Relaxed structures: Cd0.3125Mg0.6875S/In0.1875Al0.25Ga0.5625As on Ge(110)

Each layer is strained to the substrate's lattice, and an alloy is one quasirandom cell.

A superlattice of the two layers (Al8As32Cd10Ga18In6Mg22S32), relaxed in r2SCAN:
128
Lattice="7.9903 0 0 0 11.3 0 0 0 32.7305" pbc="T T T"
Cd 4.006 0.038 0.928
Cd 7.985 0.017 0.917
S 2.003 4.101 0.971
S 5.989 4.085 1.019
Mg 7.986 5.547 1.029
Mg 4.001 5.553 0.995
S 5.99 9.699 0.99
S 2.005 9.758 0.96
Mg 2.01 2.697 3.04
Cd 2.005 8.289 3.024
Mg 5.983 8.296 3.015
S 7.985 1.36 3.083
Mg 5.974 2.7 3.091
S 4.063 6.816 3.064
S 7.921 6.838 3.085
S 3.993 1.304 3.155
S 1.994 4.161 4.99
S 5.985 4.094 5.096
Mg 4.008 5.51 5.115
Mg 7.966 5.505 5.119
S 5.918 9.631 5.06
S 2.05 9.693 5.14
Mg 4.002 11.137 5.102
Cd 7.962 11.129 5.095
S 4.053 1.251 7.083
S 7.922 1.316 7.133
Cd 2.012 2.745 7.102
Mg 5.968 2.731 7.119
S 3.987 6.86 7.145
S 7.978 6.874 7.135
Mg 1.994 8.264 7.113
Mg 5.975 8.278 7.105
S 5.973 4.077 9.149
S 1.993 9.654 9.102
S 1.994 4.137 9.224
Mg 4.002 5.508 9.186
Mg 7.962 5.497 9.165
S 5.978 9.588 9.161
Cd 4.005 11.176 9.213
Cd 7.961 11.155 9.19
S 7.976 1.36 11.217
Mg 2 2.722 11.217
Mg 5.967 2.728 11.186
S 4.058 6.806 11.249
S 7.907 6.816 11.215
Cd 1.992 8.261 11.21
Mg 5.977 8.284 11.211
S 3.987 1.31 11.308
S 1.993 4.133 13.197
S 5.971 4.069 13.221
S 5.904 9.674 13.207
Mg 3.998 5.484 13.301
Mg 7.962 5.476 13.254
S 2.048 9.737 13.265
Mg 3.994 11.166 13.288
Cd 7.954 11.156 13.262
Mg 5.934 2.7 15.23
S 7.98 7.012 15.17
Mg 2.018 8.344 15.25
S 7.949 1.364 15.297
S 3.973 6.891 15.338
Mg 5.941 8.355 15.264
S 4.037 1.171 15.374
Cd 2.062 2.806 15.379
As 5.892 4.326 17.213
In 7.976 5.787 17.433
As 2.091 9.814 17.356
As 5.908 9.841 17.385
In 0.018 0.017 17.456
As 2.092 4.312 17.471
Ga 4.006 5.769 17.467
Ga 3.985 11.284 17.458
As 3.926 1.456 19.427
In 5.971 3.036 19.446
As 0.097 1.566 19.521
Ga 2.047 2.991 19.516
As 4.008 7.207 19.473
As 0.005 7.304 19.537
Ga 2.038 8.657 19.494
Ga 5.97 8.665 19.512
Ga 3.989 0.148 21.492
Al 0.021 0.161 21.504
As 2.025 4.401 21.529
Ga 0.032 5.841 21.503
Ga 3.99 5.839 21.507
As 2.014 10.042 21.523
As 5.992 10.067 21.525
As 5.994 4.484 21.594
As 0.006 1.658 23.433
As 0.018 7.313 23.447
As 4.001 1.538 23.519
Al 2.039 2.991 23.543
Al 5.964 2.995 23.522
As 3.997 7.209 23.53
Ga 2.042 8.639 23.523
Al 5.971 8.646 23.53
As 5.909 4.375 25.519
Ga 3.986 0.127 25.555
In 0.014 0.163 25.558
As 2.099 4.3 25.616
In 0.028 5.848 25.587
Ga 3.986 5.833 25.574
As 2.085 9.931 25.59
As 5.912 9.949 25.607
As 3.917 1.441 27.625
As 4.005 7.188 27.64
As 0.103 1.563 27.726
Ga 2.05 2.989 27.692
In 5.964 3.006 27.719
As 0.007 7.303 27.737
Ga 2.043 8.641 27.684
Ga 5.964 8.649 27.694
Ga 3.989 0.134 29.676
Al 0.018 0.151 29.686
As 2.014 4.432 29.694
Ga 0.03 5.884 29.719
Ga 3.987 5.874 29.703
As 2.005 10.025 29.729
As 5.997 10.048 29.727
As 6.001 4.518 29.829
As 0.001 1.607 31.63
As 4.003 1.611 31.619
Al 2.001 2.973 31.672
Al 5.999 2.977 31.717
As 4.004 7.186 31.74
Ga 2.001 8.533 31.671
Al 5.999 8.569 31.705
As 0.002 7.177 31.771
